Relaxed point defects in Ca6Mg19Al4 (F-43m)

Each is one defect in a periodic cell, named by the atoms that it adds and removes. Nearby atoms may have rearranged, and its site needn't be the most stable one. Unless it was free, the lattice is the bulk crystal's, which may come from another functional.

One interstitial H atom (Al8Ca12HMg38, net moment 0.8 μB), relaxed in r2SCAN with the lattice free:
59
Lattice="-7.1022 -0.0005 7.1022 7.1032 0 7.1032 0.0006 14.3212 -0.0006" pbc="T T T"
Ca 0.02 14.286 2.765
Mg 0.082 3.53 3.516
Mg -0.04 10.72 3.516
Ca 0.021 7.125 4.188
Al 2.544 4.574 4.547
Al -2.502 9.677 4.548
Mg -2.418 4.664 4.631
Mg 2.46 9.588 4.632
Mg 1.768 1.711 5.324
Mg -1.726 12.54 5.324
Mg -1.698 1.687 5.353
Mg 1.738 12.565 5.353
Mg 3.576 3.53 7.01
Mg -3.534 10.721 7.01
Mg -3.534 3.532 7.13
Ca 0.021 4.211 7.07
Ca -2.86 7.127 7.07
Ca 2.904 7.125 7.071
Ca 0.02 10.04 7.071
Mg 3.576 10.72 7.132
Ca -4.282 14.285 7.07
Mg 0.02 14.287 7.071
Ca 4.327 14.286 7.072
Mg -1.726 1.713 8.818
Mg 1.739 1.687 8.789
Mg -5.34 5.349 8.811
Mg 5.414 5.378 8.781
Mg -5.372 8.874 8.78
Mg 5.382 8.903 8.813
Mg 1.768 12.54 8.818
Mg -1.698 12.565 8.789
Mg 4.678 2.425 9.516
Mg 2.461 4.664 9.509
Mg -2.419 9.589 9.51
Mg -4.636 11.825 9.517
Al -4.555 2.497 9.596
Al -2.501 4.575 9.593
Al 2.543 9.677 9.594
Al 4.597 11.752 9.598
Ca 0.022 7.127 9.952
Mg -3.531 0.019 10.623
Mg -0.039 3.532 10.625
Mg -3.53 7.058 10.621
Mg 3.573 7.192 10.621
Mg 0.081 10.721 10.626
Mg 3.573 14.232 10.622
Ca 0.022 14.285 11.374
Al -2.505 2.497 11.646
Al 2.546 11.754 11.649
Mg 2.467 2.426 11.728
Mg -2.426 11.825 11.728
Mg -1.72 5.349 12.431
Mg 1.763 8.903 12.432
Mg 1.732 5.378 12.463
Mg -1.688 8.874 12.463
Ca 0.021 2.786 14.174
Mg 0.021 7.125 14.173
Ca 0.022 11.467 14.173
H 0.021 14.282 14.174
